Relaxed structures: Pnma Li3PO4(101) on Pm-3m BaSnO3(100)

1 cell of Li3PO4(101) on 4 of BaSnO3(100), with [010] along [011]; the film is strained by +1.5% and −3.8% in the plane and +1.1% along its normal. The learned potential PET-MAD placed the film on the substrate, for up to three pairs of terminations. DFT then relaxed up to 6 Å on each side of the interface, with the rest of the substrate held and the rest of the film rigid, and the same atoms of each slab alone.

The interface (20 Ba, 48 Li, 124 O, 16 P and 20 Sn atoms), relaxed in r2SCAN+rVV10:
228
Lattice="4.1233 4.1233 0 -8.2465 8.2465 0 0 0 51.2" pbc="T T F"
O 2.059 2.06 6.862
O -2.065 6.183 6.862
O 2.059 6.183 6.862
O -2.065 10.307 6.862
Ba -4.122 4.122 6.986
Ba 0.001 4.122 6.986
Ba -8.245 8.245 6.986
Ba -4.122 8.245 6.986
O 0 2.06 8.922
Sn 2.06 2.059 8.901
O -2.061 4.122 8.923
O 2.062 4.122 8.923
O -4.123 6.183 8.922
Sn -2.063 6.183 8.901
O 0 6.183 8.922
Sn 2.061 6.183 8.901
O -6.184 8.245 8.923
O -2.061 8.245 8.923
O -4.123 10.306 8.922
Sn -2.063 10.306 8.901
O -2.063 2.062 10.972
O 2.061 2.062 10.972
Ba -0.003 4.12 11.001
Ba 4.121 4.12 11.001
O -6.186 6.185 10.972
O -2.063 6.185 10.972
Ba -4.126 8.244 11.001
Ba -0.002 8.244 11.001
Sn -2.062 2.062 13.035
O 0 2.062 13.035
Sn 2.062 2.062 13.035
O -2.062 4.123 13.035
O 2.062 4.123 13.035
Sn -6.185 6.185 13.035
O -4.123 6.185 13.035
Sn -2.062 6.185 13.035
O 0 6.185 13.035
O -6.185 8.246 13.035
O -2.062 8.246 13.035
O -4.123 10.308 13.035
Ba 0 0 15.097
O -2.062 2.062 15.097
O 2.062 2.062 15.097
Ba -4.123 4.123 15.097
Ba 0 4.123 15.097
O -6.185 6.185 15.097
O -2.062 6.185 15.097
Ba -4.123 8.246 15.097
Sn -2.062 2.062 17.158
O 0 2.062 17.158
Sn 2.062 2.062 17.158
O -2.062 4.123 17.158
O 2.062 4.123 17.158
Sn -6.185 6.185 17.158
O -4.123 6.185 17.158
Sn -2.062 6.185 17.158
O 0 6.185 17.158
O -6.185 8.246 17.158
O -2.062 8.246 17.158
O -4.123 10.308 17.158
Ba 0 0 19.22
O -2.062 2.062 19.22
O 2.062 2.062 19.22
Ba -4.123 4.123 19.22
Ba 0 4.123 19.22
O -6.185 6.185 19.22
O -2.062 6.185 19.22
Ba -4.123 8.246 19.22
O -0.003 2.074 21.269
O -2.072 4.133 21.284
O 2.077 4.116 21.272
Sn -6.182 6.189 21.271
O -4.115 6.172 21.278
Sn -2.063 6.191 21.297
O -0.01 6.194 21.258
Sn 2.057 6.186 21.283
O -6.18 8.243 21.251
O -2.079 8.251 21.282
Sn -6.18 10.302 21.261
O -4.117 10.309 21.309
Ba -0.025 0.046 23.345
Ba -0.028 4.152 23.307
O -6.082 6.212 23.322
O 1.996 6.164 23.331
Ba 0.006 8.23 23.334
O -6.229 10.22 23.299
O -2.031 6.261 23.418
Ba -4.082 8.2 23.368
O -2.094 4.098 25.126
O -4.102 10.302 25.115
O 1.937 4.18 25.228
O 0.025 2.229 25.341
Sn -6.125 10.323 25.289
Sn -2.099 10.313 25.328
Sn -2.009 2.082 25.425
O -4.18 6.065 25.523
Sn -2.079 6.124 25.545
O -2.005 8.235 25.496
O -6.197 8.232 25.574
O 0.01 6.143 25.766
Li 0.456 3.774 26.526
Li -4.281 4.32 26.62
O 2.012 2.355 27.312
Li -6.905 8.723 27.389
O 3.662 4.329 27.455
O -2.481 5.217 27.513
O -2.078 2.678 27.781
Li 0.22 6.117 27.786
O -0.868 7.538 28.118
P -5.021 11.27 28.075
O -3.894 10.232 28.161
P -1.751 4.114 28.325
O -0.217 4.293 28.255
Li -4.145 8.381 28.353
O -5.932 8.158 28.922
Li -2.406 10.517 29.167
Li -1.039 1.171 29.265
O 2.652 3.393 29.451
P -1.425 7.829 29.5
O -2.953 7.573 29.578
Li 0.829 3.308 29.693
O -2.203 4.25 29.793
O -1.191 9.326 29.806
Li -3.505 5.765 29.936
O 0.688 1.412 30.172
P -6.435 8.624 30.306
O -0.731 6.964 30.577
Li -4.69 10.941 30.859
O -6.981 7.347 31.015
Li -3.021 3.1 31.101
Li -0.982 5.141 31.118
O -5.253 9.146 31.139
O 2.252 5.754 31.438
Li -3.709 7.998 31.372
O 0.497 3.976 31.51
Li -5.745 5.944 31.528
Li -0.085 2.175 31.841
O -3.951 6.191 31.965
P 1.728 4.554 32.252
O 2.827 3.483 32.42
Li -1.114 7.414 32.51
O -2.46 8.776 32.579
O -3.465 3.885 32.925
O -1.707 5.641 32.92
Li -7.688 7.825 32.881
Li -5.634 9.879 32.889
P -3.224 5.405 33.064
O 0.79 1.393 33.365
O 1.304 5.013 33.667
P -2.929 9.248 33.969
Li -0.519 4.775 34.147
O -4.446 9.011 34.111
O -2.688 10.768 34.109
Li -2.586 2.705 34.154
O -3.691 5.878 34.454
Li -5.04 7.238 34.526
O -0.745 2.939 34.642
P 0.333 1.845 34.766
O -2.164 8.471 35.054
Li 2.122 4.176 35.177
O -0.213 0.624 35.533
O 1.544 2.392 35.546
Li -4.475 4.616 35.628
Li -2.42 6.661 35.625
O -0.934 5.501 35.949
Li -7.283 7.399 35.871
Li -5.22 9.476 35.874
O 0.822 7.268 35.963
Li -1.514 3.717 36.322
O -5.474 7.668 36.444
P 0.276 6.047 36.73
O 1.354 4.952 36.852
Li -2.599 8.899 36.974
O -3.945 10.26 37.044
Li -0.927 1.063 37.345
Li 1.128 3.118 37.353
O -4.95 5.37 37.389
O -3.192 7.125 37.384
P -4.709 6.889 37.528
O -0.694 2.878 37.829
O -0.181 6.497 38.132
P -4.414 10.733 38.433
Li -4.071 4.19 38.618
Li -2.004 6.259 38.611
O -5.93 10.496 38.576
O -4.173 12.253 38.573
O -5.176 7.363 38.918
Li -6.524 8.723 38.99
O -2.23 4.423 39.106
P -1.152 3.33 39.23
O -3.651 9.968 39.532
Li 0.645 5.649 39.641
O -1.706 2.115 39.999
O 0.067 3.873 40.001
Li -5.963 6.094 40.071
Li -3.929 8.184 40.059
Li -0.517 0.654 40.33
Li 1.549 2.717 40.342
O -0.676 8.72 40.422
O -2.484 6.979 40.522
Li -2.96 5.107 40.782
O -6.907 9.112 40.862
P -1.196 7.507 41.221
O -0.136 6.41 41.311
Li -4.077 10.455 41.444
O 2.808 3.526 41.457
Li -2.369 2.511 41.828
Li -0.359 4.518 41.824
O -6.378 6.856 41.847
P -6.209 8.384 42.021
O -4.663 8.671 41.978
O -2.153 4.301 42.237
Li -3.399 7.359 42.484
O -1.644 7.983 42.622
P 2.383 3.914 42.904
Li -5.383 5.65 42.879
O 0.851 3.694 43.059
O 2.566 5.442 43.094
O -6.7 8.87 43.374
Li 0.181 1.95 43.492
O -3.674 5.859 43.477
P -2.594 4.749 43.672
Li -5.122 9.6 43.947
O -5.063 11.352 43.899
Li 0.738 5.531 44.129
Li -0.947 7.205 44.198
O -1.359 5.372 44.35
O -3.238 3.529 44.355

The strained slab of Pnma Li3PO4(101) alone (48 Li, 64 O and 16 P atoms), relaxed in r2SCAN+rVV10:
128
Lattice="4.1233 4.1233 0 -8.2465 8.2465 0 0 0 30.24" pbc="T T F"
O 1.936 2.487 6.496
O 3.777 4.361 6.503
Li -6.752 8.892 6.649
Li -0.168 2.333 6.701
Li -4.363 4.689 6.84
O -2.611 4.772 6.949
P -5.089 11.371 7.185
Li 0.357 5.893 7.354
O -3.98 10.288 7.373
O -0.968 7.259 7.486
O -2.022 2.44 7.788
O -0.275 4.155 7.757
P -1.805 3.971 7.945
Li -4.183 8.572 7.957
O -5.974 8.2 8.234
Li -2.469 10.563 8.352
O 2.712 3.564 8.621
P -1.455 7.758 8.836
O -1.169 9.302 8.884
Li -1.188 1.241 9.026
Li 0.917 3.352 9.028
O -2.985 7.587 9.01
O -2.192 4.398 9.394
Li -3.508 5.764 9.394
O 0.699 1.462 9.547
P -6.452 8.645 9.636
O -0.731 7.055 9.997
Li -4.731 11.002 10.081
O -6.985 7.358 10.335
O -5.245 9.165 10.445
Li -3.001 3.142 10.517
Li -0.94 5.195 10.523
Li -5.775 5.908 10.79
Li -3.744 7.999 10.789
O 0.531 4.016 10.862
O 2.292 5.788 10.859
Li -0.051 2.238 11.217
O -3.994 6.183 11.332
P 1.745 4.573 11.632
O 2.835 3.489 11.767
Li -1.123 7.426 11.877
O -2.469 8.788 11.947
Li -7.697 7.838 12.249
O -3.474 3.898 12.292
O -1.716 5.654 12.287
Li -5.643 9.892 12.256
P -3.233 5.417 12.431
O 0.781 1.406 12.732
O 1.295 5.025 13.035
P -2.938 9.261 13.337
Li -2.595 2.718 13.521
Li -0.528 4.787 13.514
O -4.454 9.024 13.479
O -2.697 10.781 13.476
O -3.7 5.891 13.821
Li -5.049 7.251 13.893
O -0.754 2.951 14.009
P 0.324 1.858 14.133
O -2.173 8.484 14.421
Li 2.113 4.189 14.545
O -0.222 0.637 14.901
O 1.535 2.405 14.914
Li -4.484 4.628 14.995
Li -2.429 6.673 14.992
Li -7.292 7.412 15.238
Li -5.229 9.488 15.241
O -0.943 5.513 15.316
O 0.814 7.281 15.331
Li -1.523 3.729 15.689
O -5.483 7.681 15.812
P 0.267 6.06 16.098
O 1.345 4.964 16.22
Li -2.607 8.911 16.341
O -3.954 10.273 16.411
Li -0.936 1.076 16.713
Li 1.119 3.13 16.72
O -4.959 5.382 16.756
O -3.201 7.138 16.751
P -4.718 6.902 16.895
O -0.703 2.89 17.196
O -0.189 6.51 17.499
P -4.423 10.746 17.801
O -5.939 10.508 17.943
O -4.182 12.265 17.941
Li -4.08 4.203 17.985
Li -2.013 6.272 17.979
O -5.185 7.376 18.285
Li -6.533 8.736 18.357
O -2.239 4.436 18.473
P -1.16 3.342 18.598
O -3.66 9.98 18.899
Li 0.636 5.662 19.008
O -1.715 2.128 19.366
O 0.058 3.886 19.368
Li -5.971 6.107 19.439
Li -3.938 8.197 19.427
Li -0.526 0.667 19.697
Li 1.54 2.73 19.709
O -0.685 8.732 19.789
O -2.493 6.992 19.889
Li -2.969 5.12 20.149
O -6.916 9.125 20.229
P -1.205 7.52 20.588
O -0.145 6.423 20.678
O 2.799 3.538 20.824
Li -4.085 10.467 20.812
Li -2.378 2.523 21.195
Li -0.368 4.53 21.191
O -6.387 6.869 21.214
O -4.672 8.684 21.345
P -6.218 8.397 21.389
O -2.162 4.314 21.604
Li -3.408 7.372 21.852
O -1.653 7.996 21.989
Li -5.392 5.662 22.246
P 2.374 3.927 22.271
O 0.842 3.706 22.427
O 2.557 5.455 22.461
O -6.708 8.883 22.742
O -3.683 5.872 22.844
Li 0.172 1.962 22.859
P -2.603 4.761 23.039
Li -5.131 9.613 23.315
O -5.072 11.365 23.267
Li 0.729 5.543 23.496
Li -0.955 7.218 23.565
O -3.247 3.541 23.722
O -1.368 5.384 23.717

The interface (20 Ba, 48 Li, 124 O, 16 P and 20 Sn atoms), relaxed in r2SCAN+rVV10:
228
Lattice="4.1233 4.1233 0 -8.2465 8.2465 0 0 0 51.2" pbc="T T F"
O -0.001 2.059 6.777
Sn 2.06 2.06 6.796
O -2.059 4.122 6.777
O 2.064 4.122 6.777
O -4.124 6.182 6.777
Sn -2.063 6.184 6.796
O -0.001 6.182 6.777
Sn 2.06 6.184 6.796
O -6.182 8.245 6.777
O -2.059 8.245 6.777
O -4.124 10.306 6.777
Sn -2.063 10.307 6.796
O 2.062 2.061 8.822
Ba -0.002 4.12 8.768
O -2.062 6.184 8.822
O 2.062 6.184 8.822
Ba -4.125 8.243 8.768
Ba -0.002 8.243 8.768
O -2.062 10.307 8.822
Ba -4.125 12.366 8.768
O 0.001 2.061 10.878
O -2.059 4.122 10.879
O 2.064 4.122 10.879
O -4.122 6.184 10.878
Sn -2.061 6.183 10.884
O 0.001 6.184 10.878
Sn 2.062 6.183 10.884
O -6.183 8.245 10.879
O -2.059 8.245 10.879
Sn -6.184 10.306 10.884
O -4.123 10.308 10.878
Sn -2.061 10.306 10.884
Ba 0 0 12.938
O -2.062 2.062 12.938
O 2.062 2.062 12.938
Ba -4.123 4.123 12.938
Ba 0 4.123 12.938
O -6.185 6.185 12.938
O -2.062 6.185 12.938
Ba -4.123 8.246 12.938
Sn -2.062 2.062 15
O 0 2.062 15
Sn 2.062 2.062 15
O -2.062 4.123 15
O 2.062 4.123 15
Sn -6.185 6.185 15
O -4.123 6.185 15
Sn -2.062 6.185 15
O 0 6.185 15
O -6.185 8.246 15
O -2.062 8.246 15
O -4.123 10.308 15
Ba 0 0 17.062
O -2.062 2.062 17.062
O 2.062 2.062 17.062
Ba -4.123 4.123 17.062
Ba 0 4.123 17.062
O -6.185 6.185 17.062
O -2.062 6.185 17.062
Ba -4.123 8.246 17.062
Sn -2.062 2.062 19.123
O 0 2.062 19.123
Sn 2.062 2.062 19.123
O -2.062 4.123 19.123
O 2.062 4.123 19.123
Sn -6.185 6.185 19.123
O -4.123 6.185 19.123
Sn -2.062 6.185 19.123
O 0 6.185 19.123
O -6.185 8.246 19.123
O -2.062 8.246 19.123
O -4.123 10.308 19.123
O -2.06 2.065 21.187
Ba -4.123 4.13 21.159
Ba 0.01 4.111 21.173
O -6.226 6.229 21.184
O -2.046 6.17 21.16
Ba -4.135 8.265 21.153
O -6.158 10.287 21.192
Ba -4.12 12.364 21.175
O -4.123 6.196 23.147
O -2.07 8.274 23.144
O 0.017 2.057 23.219
O 2.065 4.092 23.224
Sn -2.067 6.205 23.202
O -0.007 6.183 23.223
Sn 2.066 6.17 23.247
Sn 2.053 2.059 23.296
O -2.05 4.138 23.26
Sn -6.174 6.196 23.265
O -6.197 8.256 23.282
O -4.128 10.324 23.323
Ba -4.086 8.241 25.114
Ba -0.057 4.128 25.213
Ba 4.067 4.153 25.235
O 2.126 6.098 25.238
O -2.107 6.362 25.213
Ba 0.015 8.206 25.163
O -6.086 6.177 25.318
O 2 2.037 25.421
Li -2.431 6.251 26.939
Li -5.9 9.575 27.185
Li -2.202 10.396 27.201
O -1.95 4.506 27.284
O 0.292 6.908 27.489
O -4.08 9.375 27.607
O -6.78 7.98 27.999
P -2.557 3.354 28.116
Li -0.575 5.489 28.216
O -1.471 2.291 28.331
O -3.337 7.047 28.351
O -1.798 9.018 28.548
P -3.261 8.564 28.636
Li 2.423 4.674 28.659
Li 0.095 2.634 29.117
O 0.669 4.371 29.051
O -2.949 3.961 29.487
P -7.154 8.222 29.47
O 1.358 1.488 29.743
O 3.696 3.832 29.682
Li -0.691 7.942 29.674
Li -2.875 5.819 29.759
O -3.805 8.861 30.061
Li -5.079 10.267 30.134
O -0.857 5.934 30.231
P 0.226 4.86 30.452
O -6.401 7.405 30.535
Li -2.16 3.105 30.899
Li -2.497 9.707 31.133
O -0.327 3.621 31.191
O 1.429 5.408 31.23
Li -4.61 7.638 31.196
Li 2.968 4.253 31.491
Li 0.913 2.168 31.557
O -3.42 6.17 31.583
O -1.048 8.513 31.585
Li -1.633 6.745 31.943
O -5.553 10.697 32.063
P -3.961 4.949 32.359
O -2.869 3.871 32.513
Li -6.817 7.806 32.607
O 0.083 0.921 32.676
Li -1.022 4.094 32.978
Li 1.033 6.149 32.985
O -5.045 8.4 33.022
O -3.287 10.156 33.017
P -4.804 9.92 33.161
O -0.79 5.909 33.462
O -4.399 5.405 33.764
P -0.386 1.394 34.066
O -0.145 2.914 34.206
O 2.221 5.28 34.208
Li -2.099 9.29 34.244
Li -4.166 7.221 34.251
Li 1.627 3.507 34.623
O -5.271 10.394 34.551
O -2.325 7.454 34.739
P -1.247 6.361 34.863
O 0.379 0.617 35.151
Li -3.582 4.569 35.274
O -1.793 5.14 35.63
O -0.036 6.907 35.643
Li -6.055 9.131 35.725
Li -4 11.177 35.722
Li -0.617 3.668 35.968
Li 1.447 5.745 35.971
O -2.514 10.016 36.046
O -4.881 7.661 36.06
Li -3.094 8.232 36.419
O 1.192 3.937 36.541
P -5.427 6.439 36.827
O -4.349 5.344 36.949
Li -0.055 1.044 37.071
O -1.402 2.406 37.141
Li -2.507 5.579 37.442
Li -0.452 7.633 37.45
O -6.53 9.885 37.486
O -4.772 11.641 37.481
P 1.958 3.158 37.625
O -2.275 7.394 37.926
O -5.884 6.89 38.229
P -1.87 2.879 38.53
O -1.629 4.399 38.67
O 0.736 6.765 38.673
Li -5.651 8.706 38.715
Li -3.584 10.775 38.708
O 1.49 3.632 39.015
Li 0.142 4.992 39.087
O -3.81 8.939 39.203
P -2.732 7.845 39.327
O -1.107 2.114 39.629
Li -5.058 6.041 39.738
O -3.286 6.631 40.096
O -1.513 8.389 40.098
Li 0.704 2.363 40.168
Li 2.737 4.454 40.156
Li -2.097 5.17 40.427
Li -0.031 7.233 40.439
O -6.38 9.112 40.519
O -4.064 11.495 40.618
Li -4.54 9.623 40.879
O -0.24 5.381 40.959
P -6.899 7.899 41.318
O -5.839 6.803 41.408
Li -1.533 2.6 41.541
O -2.895 3.918 41.554
O 0.289 3.125 41.944
Li -3.949 7.026 41.925
Li -1.939 9.033 41.921
P 0.457 4.653 42.118
O 2.003 4.94 42.075
O -3.733 8.816 42.334
Li 3.267 3.628 42.581
O -7.348 8.375 42.719
Li 1.283 1.919 42.976
P -3.321 4.307 43.001
O -3.138 5.835 43.19
O -0.729 8.21 43.156
O -0.033 5.139 43.471
Li -1.399 6.465 43.589
O -5.255 10.374 43.574
P -4.174 9.264 43.769
O -2.52 3.498 43.996
Li 1.544 5.869 44.044
Li -4.966 5.923 44.226
Li -6.65 7.597 44.295
O -2.939 9.887 44.447
O -4.818 8.044 44.452
